Relaxed structures from a DFT study of B on Si's site next to interstitial Mn in Si (Fd-3m)

They can include metastable forms and reference structures, such as a clean host or a free molecule. Learned potentials proposed many of the starting structures, and made any amorphous part.

A periodic cell (BMnSi255, charge +1, net moment 5 μB), relaxed in HSE06:
257
Lattice="-10.8781 10.8781 10.8781 10.8781 -10.8781 10.8781 10.8781 10.8781 -10.8781" pbc="T T T"
Si 9.518 9.517 -9.517
Si 8.158 10.879 -8.159
Si 6.799 9.518 -6.799
Si 12.237 9.515 -6.799
Si 5.455 5.451 -5.452
Si 10.878 5.438 -5.44
Si 8.162 8.161 -5.441
Si 5.443 10.879 -5.437
Si 14.954 4.094 -4.065
Si 6.806 6.804 -4.078
Si 12.238 6.798 -4.079
Si 4.08 9.52 -4.079
Si 9.522 9.519 -4.079
Si 6.807 12.238 -4.074
Si 4.131 4.114 -4.045
Si 5.455 2.706 -2.708
Si 10.878 2.719 -2.721
Si 16.316 2.726 -2.717
Si 8.161 5.437 -2.722
Si 13.598 5.462 -2.696
Si 5.44 8.16 -2.722
Si 10.879 8.156 -2.722
Si 2.718 10.878 -2.72
Si 8.17 10.877 -2.71
Si 5.436 13.596 -2.724
Si 4.077 1.359 -1.357
Si 14.958 1.36 -1.361
Si 1.358 4.076 -1.356
Si 6.806 4.081 -1.355
Si 12.238 4.079 -1.361
Si 4.083 6.8 -1.359
Si 9.521 6.796 -1.363
Si 6.801 9.519 -1.36
Si 12.24 9.509 -1.361
Si 4.079 12.238 -1.36
Si 6.793 14.959 -1.368
Si 0 0.001 0.004
Si 5.44 -0.003 0
Si 16.317 0.002 -0.001
Si 2.718 2.719 0.004
Si 8.162 2.717 0.002
Si 13.599 2.721 -0.001
Si 5.44 5.437 0.001
Si 10.878 5.436 -0.003
Si 2.717 8.158 -0.001
Si 8.157 8.153 -0.006
Si 5.438 10.876 -0.001
Si 2.718 13.6 -0.005
Si 8.146 13.584 -0.017
Si 0.002 16.313 0.002
Si 5.437 16.315 -0.001
Si 9.523 9.509 1.35
Si 4.078 -1.359 1.361
Si 9.518 -1.358 1.358
Si 14.956 -1.359 1.36
Si 1.355 1.364 1.364
Si 6.799 1.36 1.359
Si 12.237 1.36 1.356
Si 17.678 1.36 1.359
Si 4.08 4.079 1.361
Si 9.522 4.08 1.36
Si 14.956 4.082 1.36
Si 1.359 6.798 1.359
Si 6.801 6.798 1.36
Si 12.24 6.798 1.351
Si 4.078 9.519 1.36
Si 1.359 12.238 1.356
Si 6.795 12.237 1.362
Si -1.361 14.954 1.36
Si 4.077 14.957 1.358
Si 1.359 17.676 1.359
Si 5.439 -2.72 2.721
Si 10.879 -2.716 2.72
Si 16.318 -2.719 2.717
Si 2.717 0.002 2.721
Si 8.158 -0.001 2.72
Si 13.596 0.002 2.721
Si -0.01 2.729 2.719
Si 5.443 2.722 2.72
Si 10.88 2.718 2.719
Si 16.317 2.721 2.718
Si 2.718 5.439 2.719
Si 8.17 5.448 2.719
Si 13.597 5.443 2.719
Si -0.002 8.158 2.718
Si 5.438 8.158 2.717
Si 10.902 8.176 2.707
Si 2.717 10.88 2.721
Si 8.161 10.865 2.706
Si 0.001 13.596 2.719
Si 5.435 13.597 2.72
Si 2.72 16.317 2.72
Si -0.003 19.032 2.72
Si 4.08 -4.08 4.08
Si 9.521 -4.076 4.08
Si 14.955 -4.076 4.078
Si 6.8 -1.361 4.08
Si 12.233 -1.356 4.084
Si -1.36 1.36 4.079
Si 4.082 1.36 4.079
Si 9.518 1.36 4.079
Si 14.96 1.36 4.08
Si -4.079 4.08 4.078
Si 1.359 4.079 4.079
Si 6.806 4.085 4.079
Si 12.241 4.079 4.076
Si -1.361 6.798 4.078
Si 4.079 6.798 4.079
Si 9.541 6.812 4.077
Si 1.359 9.515 4.079
Si 6.795 9.52 4.079
Si -1.36 12.234 4.076
Si 4.075 12.243 4.084
Si 9.509 12.232 4.073
Si 1.359 14.957 4.079
Si 6.795 14.955 4.08
Si -1.366 17.669 4.079
Si 5.438 -5.437 5.445
Si 10.873 -5.443 5.444
Si 2.72 -2.72 5.44
Si 8.156 -2.719 5.446
Si 13.596 -2.716 5.438
Si 0.002 0 5.438
Si 5.439 -0.001 5.44
Si 10.869 0 5.448
Si -2.718 2.719 5.438
Si 2.719 2.717 5.438
Si 8.16 2.719 5.439
Si 13.597 2.718 5.437
Si -5.437 5.436 5.438
Si 0 5.438 5.438
Si 5.436 5.435 5.437
Si 10.881 5.437 5.436
Si 8.146 8.142 5.426
Si -2.717 8.156 5.438
Si 2.718 8.154 5.442
Si 0.001 10.878 5.437
Si 5.435 10.879 5.438
Si -2.718 13.594 5.436
Si 2.719 13.607 5.448
Si 10.862 10.779 5.454
Si 9.512 -6.793 6.804
Si 6.793 -4.074 6.806
Si 12.237 -4.076 6.796
Si 4.078 -1.359 6.801
Si 9.503 -1.356 6.813
Si 1.363 1.356 6.798
Si 6.799 1.359 6.799
Si 12.238 1.36 6.798
Si -1.358 4.077 6.798
Si 4.078 4.075 6.799
Si 9.52 4.079 6.796
Si 14.956 4.079 6.795
Si -4.077 6.796 6.796
Si 1.359 6.791 6.804
Si 6.793 6.791 6.801
Si 12.24 6.812 6.776
Si -6.79 9.509 6.793
Si -1.361 9.519 6.795
Si 4.077 9.517 6.799
Si 9.483 9.466 6.833
Si -4.093 12.236 6.776
Si 1.359 12.238 6.798
Si 6.795 12.239 6.796
Si -1.36 14.955 6.796
Si 13.598 5.448 8.146
Si -2.729 10.877 8.146
Si 10.873 -8.154 8.155
Si 8.152 -5.433 8.165
Si 13.587 -5.435 8.163
Si 5.433 -2.714 8.17
Si 10.871 -2.719 8.161
Si 2.719 0 8.163
Si 8.135 -0.001 8.182
Si 0.003 2.716 8.156
Si 5.441 2.719 8.156
Si 10.878 2.719 8.157
Si -2.718 5.437 8.155
Si 2.72 5.427 8.168
Si 8.16 5.436 8.156
Si 10.891 8.142 8.17
Si -5.434 8.153 8.16
Si 0.001 8.161 8.154
Si 5.437 8.158 8.156
Si -8.146 10.865 8.156
Si 2.719 10.879 8.158
Si 8.154 10.888 8.163
Si 9.521 -9.517 9.522
Si 6.793 -6.791 9.524
Si 9.51 -4.074 9.523
Si 12.237 -1.361 9.517
Si -1.337 1.357 9.531
Si 4.088 1.357 9.517
Si 9.518 1.359 9.517
Si 1.362 4.056 9.531
Si 6.801 4.076 9.515
Si 12.238 4.085 9.51
Si -6.8 6.798 9.516
Si -1.362 6.804 9.51
Si 4.078 6.796 9.518
Si 9.516 6.791 9.524
Si -9.518 9.52 9.521
Si -4.079 9.519 9.516
Si 1.359 9.518 9.518
Si 6.797 9.514 9.519
Si -1.366 12.238 9.51
Si 4.071 -4.042 9.555
Si 6.761 -1.352 9.555
Si 8.156 -8.152 10.878
Si 5.433 -5.427 10.884
Si 10.871 -5.437 10.878
Si 2.722 -2.663 10.935
Si 8.146 -2.714 10.884
Si 0.024 -0.012 10.895
Si 5.382 -0.003 10.935
Si 10.876 -0.001 10.878
Si 2.731 2.695 10.895
Si 8.161 2.719 10.876
Si 5.445 5.44 10.872
Si 0.013 5.451 10.861
Si -8.157 8.158 10.879
Si -2.718 8.16 10.877
Si 2.722 8.159 10.877
Si 8.16 8.158 10.879
Si -0.003 10.879 10.873
Si 9.503 -6.784 12.241
Si 6.761 -4.042 12.245
Si 9.515 -1.359 12.238
Si 6.799 1.357 12.229
Si -1.394 4.113 12.186
Si 4.088 4.074 12.228
Si -4.081 6.8 12.233
Si 1.36 6.802 12.24
Si 6.799 6.796 12.238
Si 1.503 1.216 12.274
Si 3.924 -1.205 12.392
Si -0.016 2.735 13.498
Si 8.135 -5.416 13.597
Si 5.382 -2.663 13.594
B 2.719 0 13.598
Si 8.154 0 13.597
Si 5.421 2.695 13.585
Si -2.724 5.443 13.608
Si 2.733 5.436 13.584
Si 8.149 5.427 13.597
Si 1.503 -1.324 14.813
Si 4.043 1.216 14.813
Mn 1.441 1.278 14.876
Si 4.088 -4.08 14.955
Si 6.799 -1.369 14.954
Si 1.365 4.088 14.951
Si 6.785 4.056 14.955
Si 2.731 -2.702 16.293
Si 5.421 -0.012 16.293
Si -2.716 2.724 16.322
Si 2.818 2.735 16.332
Si 1.365 1.354 17.685

A periodic cell (BMnSi255, net moment 4 μB), relaxed in HSE06:
257
Lattice="-10.8781 10.8781 10.8781 10.8781 -10.8781 10.8781 10.8781 10.8781 -10.8781" pbc="T T T"
Si 9.518 9.518 -9.518
Si 8.157 10.878 -8.159
Si 6.797 9.516 -6.799
Si 12.236 9.515 -6.798
Si 10.877 5.438 -5.438
Si 8.163 8.162 -5.439
Si 5.443 10.878 -5.436
Si 4.121 4.104 -4.062
Si 14.953 4.094 -4.065
Si 6.806 6.803 -4.08
Si 12.236 6.8 -4.076
Si 9.522 9.521 -4.077
Si 6.806 12.236 -4.072
Si 16.314 2.725 -2.715
Si 8.16 5.438 -2.721
Si 13.598 5.462 -2.696
Si 5.439 8.158 -2.722
Si 10.88 8.161 -2.717
Si 8.172 10.879 -2.706
Si 5.436 13.597 -2.723
Si 4.08 1.357 -1.357
Si 14.956 1.361 -1.358
Si 6.804 4.079 -1.357
Si 12.237 4.08 -1.361
Si 4.08 6.796 -1.362
Si 9.519 6.797 -1.362
Si 6.8 9.518 -1.361
Si 12.236 9.517 -1.351
Si 4.076 12.237 -1.363
Si 6.795 14.957 -1.365
Si 0 0.001 0.001
Si 5.442 -0.001 0.003
Si 2.718 2.718 0
Si 8.162 2.719 0.003
Si 13.597 2.722 0.002
Si 5.44 5.438 0.001
Si 10.88 5.438 -0.002
Si 2.717 8.157 -0.002
Si 8.159 8.157 -0.003
Si 5.436 10.877 -0.004
Si 2.718 13.601 -0.005
Si 8.152 13.588 -0.012
Si 0 16.317 -0.001
Si 5.438 16.316 -0.001
Si 4.08 -1.359 1.361
Si 9.519 -1.362 1.36
Si 14.958 -1.36 1.358
Si 1.355 1.364 1.362
Si 6.801 1.359 1.362
Si 12.236 1.36 1.358
Si 17.675 1.361 1.361
Si 4.079 4.078 1.36
Si 9.522 4.081 1.36
Si 14.954 4.085 1.363
Si 1.357 6.799 1.36
Si 6.801 6.8 1.359
Si 12.236 6.804 1.352
Si 4.077 9.519 1.359
Si 9.526 9.514 1.351
Si 1.358 12.238 1.356
Si 6.795 12.235 1.358
Si 4.078 14.957 1.359
Si 1.359 17.676 1.36
Si 5.44 -2.721 2.721
Si 10.879 -2.722 2.721
Si 2.717 0.001 2.721
Si 8.16 -0.002 2.722
Si 13.597 0 2.72
Si -0.01 2.727 2.719
Si 5.444 2.722 2.721
Si 10.879 2.72 2.721
Si 16.315 2.722 2.72
Si 2.717 5.438 2.719
Si 13.596 5.45 2.72
Si 8.172 5.451 2.72
Si -0.003 8.159 2.719
Si 5.436 8.157 2.718
Si 10.907 8.186 2.712
Si 2.718 10.88 2.721
Si 8.157 10.866 2.703
Si -0.001 13.597 2.718
Si 5.438 13.596 2.72
Si 2.719 16.316 2.721
Si -0.005 19.031 2.721
Si 4.078 -4.08 4.081
Si 9.524 -4.085 4.083
Si 6.801 -1.363 4.082
Si 12.234 -1.36 4.082
Si -1.36 1.359 4.08
Si 4.082 1.36 4.08
Si 9.519 1.36 4.08
Si 14.959 1.36 4.081
Si -4.079 4.08 4.08
Si 1.358 4.078 4.08
Si 6.807 4.086 4.078
Si 12.241 4.083 4.076
Si -1.363 6.8 4.08
Si 4.078 6.797 4.079
Si 9.542 6.819 4.074
Si 1.358 9.515 4.081
Si 6.797 9.519 4.075
Si -1.363 12.236 4.075
Si 4.076 12.242 4.084
Si 9.489 12.238 4.063
Si 1.358 14.956 4.08
Si 6.797 14.954 4.084
Si -1.368 17.667 4.079
Si 5.437 -5.437 5.444
Si 2.719 -2.719 5.442
Si 8.159 -2.724 5.445
Si 13.595 -2.722 5.438
Si 0.002 0.001 5.44
Si 5.44 -0.002 5.442
Si 10.87 -0.002 5.446
Si -2.719 2.719 5.44
Si 2.72 2.719 5.44
Si 8.16 2.72 5.439
Si 13.596 2.72 5.437
Si -5.438 5.438 5.437
Si -0.002 5.438 5.439
Si 5.439 5.439 5.438
Si 10.881 5.444 5.435
Si -2.723 8.161 5.437
Si 2.718 8.153 5.443
Si 8.157 8.155 5.428
Si 10.894 10.82 5.421
Si -0.001 10.879 5.436
Si 5.438 10.879 5.438
Si -2.723 13.594 5.436
Si 2.719 13.605 5.448
Si -5.423 16.326 5.426
Si 9.513 -6.799 6.803
Si 6.793 -4.076 6.807
Si 12.233 -4.085 6.792
Si 4.077 -1.358 6.804
Si 9.505 -1.359 6.811
Si 14.956 -1.361 6.797
Si 1.364 1.357 6.801
Si 6.8 1.36 6.8
Si 12.236 1.36 6.797
Si -1.357 4.076 6.801
Si 4.081 4.077 6.8
Si 9.522 4.083 6.795
Si 14.957 4.081 6.795
Si -4.078 6.797 6.797
Si 1.36 6.789 6.807
Si 6.8 6.798 6.797
Si 12.243 6.82 6.774
Si -6.79 9.514 6.79
Si -1.363 9.52 6.795
Si 4.078 9.518 6.798
Si 9.518 9.499 6.799
Si -4.101 12.233 6.772
Si 1.358 12.237 6.799
Si 6.794 12.241 6.8
Si -1.362 14.954 6.796
Si 13.597 5.451 8.144
Si -2.733 10.879 8.145
Si 10.871 -8.159 8.158
Si 8.154 -5.438 8.163
Si 13.589 -5.441 8.158
Si 5.433 -2.715 8.171
Si 10.872 -2.724 8.158
Si 2.719 0 8.167
Si 8.137 -0.002 8.179
Si 13.595 -0.002 8.156
Si 0.003 2.716 8.161
Si 5.441 2.717 8.159
Si 10.877 2.72 8.156
Si -2.719 5.438 8.156
Si 2.719 5.423 8.172
Si 8.161 5.439 8.156
Si -5.436 8.157 8.157
Si 0 8.162 8.154
Si 5.439 8.157 8.157
Si 10.888 8.154 8.16
Si -8.143 10.866 8.159
Si 2.719 10.877 8.16
Si 8.165 10.884 8.152
Si -5.428 13.588 8.165
Si -0.001 13.597 8.157
Si 9.516 -9.516 9.522
Si 6.792 -6.791 9.525
Si 12.233 -6.803 9.52
Si 9.51 -4.076 9.523
Si 12.235 -1.363 9.516
Si -1.334 1.355 9.539
Si 4.087 1.358 9.523
Si 9.517 1.36 9.517
Si 1.366 4.05 9.539
Si 6.802 4.078 9.515
Si 12.238 4.086 9.509
Si -6.799 6.8 9.516
Si -1.36 6.803 9.511
Si 4.08 6.795 9.518
Si 9.519 6.798 9.517
Si -9.515 9.52 9.52
Si -4.079 9.518 9.517
Si 1.359 9.516 9.52
Si 6.804 9.516 9.513
Si -1.367 12.236 9.51
Si 4.069 -4.041 9.557
Si 6.763 -1.351 9.554
Si 8.153 -8.154 10.881
Si 5.432 -5.426 10.885
Si 10.873 -5.437 10.879
Si 2.723 -2.659 10.937
Si 8.146 -2.715 10.883
Si 0.037 0.005 10.915
Si 5.381 -0.009 10.935
Si 10.875 -0.002 10.877
Si 2.726 2.682 10.909
Si 8.158 2.717 10.876
Si 0.012 5.448 10.862
Si 5.442 5.437 10.874
Si -8.157 8.158 10.88
Si -2.718 8.158 10.877
Si 2.721 8.155 10.88
Si 8.16 8.157 10.878
Si -0.004 10.878 10.874
Si 5.442 10.878 10.874
Si 9.503 -6.784 12.242
Si 6.76 -4.041 12.248
Si 9.513 -1.358 12.239
Si 6.794 1.358 12.229
Si -1.377 4.104 12.197
Si 4.087 4.068 12.229
Si 9.517 4.077 12.235
Si -4.078 6.796 12.236
Si 1.363 6.794 12.244
Si 6.798 6.795 12.236
Si 1.514 1.221 12.323
Si 3.918 -1.201 12.398
Si -0.033 2.709 13.514
Si 8.135 -5.416 13.597
Si 5.379 -2.659 13.593
B 2.715 -0.017 13.601
Si 8.149 0 13.597
Si 5.408 2.682 13.59
Si -2.719 5.437 13.606
Si 2.726 5.419 13.591
Si 8.145 5.423 13.597
Si 5.437 8.155 13.596
Si 1.522 -1.314 14.794
Si 3.993 1.222 14.803
Mn 1.422 1.298 14.895
Si 1.37 4.05 14.948
Si 4.086 -4.074 14.959
Si 6.789 -1.361 14.959
Si 6.778 4.05 14.95
Si 4.073 6.794 14.954
Si 2.727 -2.691 16.288
Si 5.402 0.005 16.28
Si -2.72 2.72 16.323
Si 0.004 5.417 16.313
Si 2.803 2.71 16.35
Si 1.376 1.361 17.705

A periodic cell (BMnSi255, charge +1, net moment 5 μB), relaxed in DD-r2SCAN (8.5% exact exchange):
257
Lattice="-10.8755 10.8755 10.8755 10.8755 -10.8755 10.8755 10.8755 10.8755 -10.8755" pbc="T T T"
Si 9.516 9.514 -9.514
Si 8.156 10.876 -8.157
Si 6.797 9.515 -6.797
Si 12.234 9.512 -6.797
Si 10.876 5.436 -5.438
Si 8.16 8.158 -5.44
Si 5.442 10.876 -5.435
Si 14.95 4.092 -4.064
Si 6.804 6.801 -4.077
Si 12.235 6.796 -4.078
Si 4.079 9.517 -4.078
Si 9.519 9.516 -4.078
Si 6.805 12.234 -4.073
Si 4.126 4.108 -4.048
Si 10.876 2.718 -2.72
Si 16.313 2.725 -2.717
Si 8.159 5.435 -2.721
Si 13.594 5.46 -2.696
Si 5.438 8.157 -2.721
Si 10.876 8.154 -2.721
Si 2.718 10.875 -2.719
Si 8.168 10.874 -2.71
Si 5.435 13.592 -2.722
Si 4.076 1.358 -1.357
Si 14.955 1.36 -1.361
Si 1.358 4.075 -1.356
Si 6.804 4.08 -1.355
Si 12.235 4.078 -1.36
Si 4.082 6.797 -1.359
Si 9.518 6.794 -1.363
Si 1.359 9.515 -1.361
Si 6.799 9.516 -1.36
Si 12.237 9.508 -1.36
Si 4.078 12.235 -1.36
Si 6.793 14.955 -1.367
Si 0.001 0 0.003
Si 16.314 0.001 -0.001
Si 2.718 2.718 0.003
Si 8.16 2.716 0.002
Si 13.596 2.72 0
Si 5.438 5.435 0.001
Si 10.876 5.435 -0.002
Si 2.717 8.155 -0.001
Si 8.155 8.15 -0.006
Si 5.437 10.872 -0.001
Si 2.718 13.597 -0.005
Si 8.146 13.581 -0.015
Si 0.002 16.309 0.002
Si 5.437 16.311 -0.001
Si 9.521 9.506 1.35
Si 4.078 -1.359 1.361
Si 9.516 -1.358 1.358
Si 14.953 -1.359 1.36
Si 1.355 1.364 1.363
Si 6.797 1.359 1.359
Si 12.234 1.359 1.356
Si 17.674 1.36 1.358
Si 4.079 4.078 1.361
Si 9.519 4.078 1.36
Si 14.953 4.081 1.36
Si 1.359 6.796 1.358
Si 6.799 6.796 1.36
Si 12.237 6.797 1.351
Si -1.362 9.517 1.36
Si 4.077 9.516 1.36
Si 1.359 12.235 1.356
Si 6.794 12.234 1.362
Si -1.36 14.95 1.36
Si 4.076 14.953 1.358
Si 1.359 17.672 1.359
Si 5.439 -2.72 2.721
Si 10.876 -2.716 2.72
Si 2.717 0.001 2.72
Si 8.156 -0.001 2.719
Si 13.593 0.001 2.72
Si -0.009 2.727 2.719
Si 5.442 2.721 2.72
Si 10.877 2.717 2.719
Si 16.313 2.72 2.717
Si 2.718 5.437 2.718
Si 8.168 5.447 2.718
Si 13.594 5.442 2.719
Si -0.002 8.156 2.717
Si 5.437 8.155 2.716
Si 10.9 8.175 2.708
Si 2.717 10.877 2.72
Si 8.16 10.862 2.706
Si 0.001 13.592 2.719
Si 5.434 13.593 2.72
Si 2.719 16.313 2.719
Si -0.003 19.027 2.72
Si 4.079 -4.08 4.079
Si 9.519 -4.076 4.079
Si 14.951 -4.076 4.078
Si 6.798 -1.361 4.079
Si 12.23 -1.356 4.083
Si -1.359 1.359 4.078
Si 4.081 1.36 4.078
Si 9.516 1.359 4.078
Si 14.957 1.359 4.079
Si -4.078 4.078 4.077
Si 1.359 4.078 4.078
Si 6.805 4.083 4.078
Si 12.238 4.077 4.075
Si -1.36 6.796 4.077
Si 4.078 6.796 4.078
Si 9.539 6.81 4.076
Si 1.359 9.512 4.079
Si 6.794 9.518 4.078
Si -1.359 12.231 4.075
Si 4.074 12.239 4.083
Si 9.51 12.228 4.072
Si 1.359 14.953 4.078
Si 6.794 14.95 4.079
Si -1.365 17.664 4.078
Si 5.438 -5.436 5.444
Si 10.871 -5.443 5.442
Si 2.72 -2.72 5.439
Si 8.154 -2.719 5.444
Si 13.593 -2.716 5.437
Si 0.002 -0.001 5.437
Si 5.438 -0.002 5.439
Si 10.866 0 5.447
Si -2.718 2.718 5.437
Si 2.719 2.717 5.437
Si 8.158 2.718 5.438
Si 13.594 2.717 5.436
Si -5.436 5.435 5.437
Si 0 5.436 5.437
Si 5.435 5.434 5.436
Si 10.879 5.436 5.434
Si 8.146 8.141 5.425
Si -2.717 8.154 5.437
Si 2.718 8.152 5.44
Si 10.864 10.784 5.449
Si 0.001 10.875 5.436
Si 5.434 10.876 5.437
Si -2.717 13.591 5.434
Si 2.719 13.603 5.447
Si -5.423 16.323 5.425
Si 9.51 -6.792 6.803
Si 6.792 -4.073 6.805
Si 12.234 -4.076 6.794
Si 4.077 -1.359 6.8
Si 9.501 -1.356 6.811
Si 1.362 1.356 6.797
Si 6.797 1.358 6.798
Si 12.235 1.359 6.797
Si -1.357 4.076 6.797
Si 4.078 4.075 6.797
Si 9.518 4.077 6.795
Si 14.953 4.078 6.794
Si -4.075 6.794 6.795
Si 1.359 6.789 6.803
Si 6.793 6.79 6.799
Si 12.237 6.81 6.774
Si -6.788 9.506 6.792
Si -1.36 9.516 6.794
Si 4.076 9.514 6.797
Si 9.486 9.468 6.827
Si -4.092 12.232 6.774
Si 1.359 12.234 6.797
Si 6.794 12.235 6.794
Si -1.359 14.951 6.795
Si 13.595 5.447 8.144
Si -2.728 10.874 8.144
Si 10.871 -8.152 8.152
Si 8.15 -5.432 8.163
Si 13.584 -5.435 8.16
Si 5.431 -2.713 8.169
Si 10.869 -2.719 8.159
Si 2.719 0 8.161
Si 8.133 -0.001 8.18
Si 0.003 2.715 8.155
Si 5.44 2.718 8.154
Si 10.875 2.718 8.155
Si -2.717 5.435 8.154
Si 2.72 5.425 8.166
Si 8.159 5.435 8.154
Si 10.888 8.141 8.167
Si -5.432 8.15 8.158
Si 0.002 8.158 8.153
Si 5.437 8.155 8.154
Si -8.144 10.862 8.153
Si 2.719 10.876 8.157
Si 8.153 10.885 8.16
Si -5.423 13.581 8.167
Si 9.519 -9.516 9.519
Si 6.792 -6.79 9.521
Si 9.508 -4.073 9.521
Si -1.337 1.357 9.529
Si 4.086 1.357 9.516
Si 9.515 1.358 9.516
Si 1.362 4.055 9.529
Si 6.8 4.075 9.513
Si 12.235 4.083 9.508
Si -6.798 6.796 9.514
Si -1.361 6.801 9.509
Si 4.078 6.795 9.516
Si 9.514 6.79 9.52
Si -9.516 9.518 9.519
Si -4.078 9.516 9.514
Si 1.359 9.515 9.516
Si 6.797 9.511 9.516
Si -1.365 12.234 9.508
Si 4.071 -4.042 9.553
Si 6.76 -1.352 9.553
Si 8.154 -8.15 10.875
Si 5.431 -5.426 10.881
Si 10.869 -5.436 10.875
Si 2.721 -2.663 10.932
Si 8.144 -2.713 10.881
Si 0.024 -0.011 10.894
Si 5.381 -0.003 10.932
Si 10.874 -0.002 10.875
Si 2.73 2.694 10.894
Si 8.159 2.718 10.873
Si 0.013 5.448 10.86
Si 5.443 5.439 10.869
Si -8.154 8.155 10.876
Si -2.717 8.157 10.875
Si 2.721 8.157 10.875
Si 8.159 8.155 10.876
Si -5.437 10.873 10.876
Si -0.003 10.876 10.871
Si 9.502 -6.783 12.238
Si 6.76 -4.042 12.242
Si 6.797 1.357 12.227
Si -1.39 4.108 12.187
Si 4.088 4.073 12.225
Si -4.079 6.797 12.23
Si 1.36 6.8 12.237
Si 6.797 6.795 12.235
Si 1.5 1.218 12.274
Si 3.924 -1.206 12.389
Si -0.011 2.73 13.503
Si 8.133 -5.415 13.594
Si 5.381 -2.663 13.592
B 2.717 0.001 13.596
Si 8.152 0 13.594
Si 5.419 2.694 13.583
Si -2.722 5.441 13.604
Si 2.732 5.434 13.581
Si 8.147 5.425 13.593
Si 5.438 8.157 13.592
Si 1.501 -1.32 14.812
Si 4.039 1.218 14.812
Mn 1.445 1.273 14.867
Si 1.365 4.084 14.948
Si 4.086 -4.079 14.951
Si 6.797 -1.368 14.951
Si 6.784 4.055 14.951
Si 2.73 -2.701 16.289
Si 5.419 -0.011 16.289
Si -2.714 2.723 16.318
Si 2.81 2.73 16.324
Si 1.365 1.353 17.678
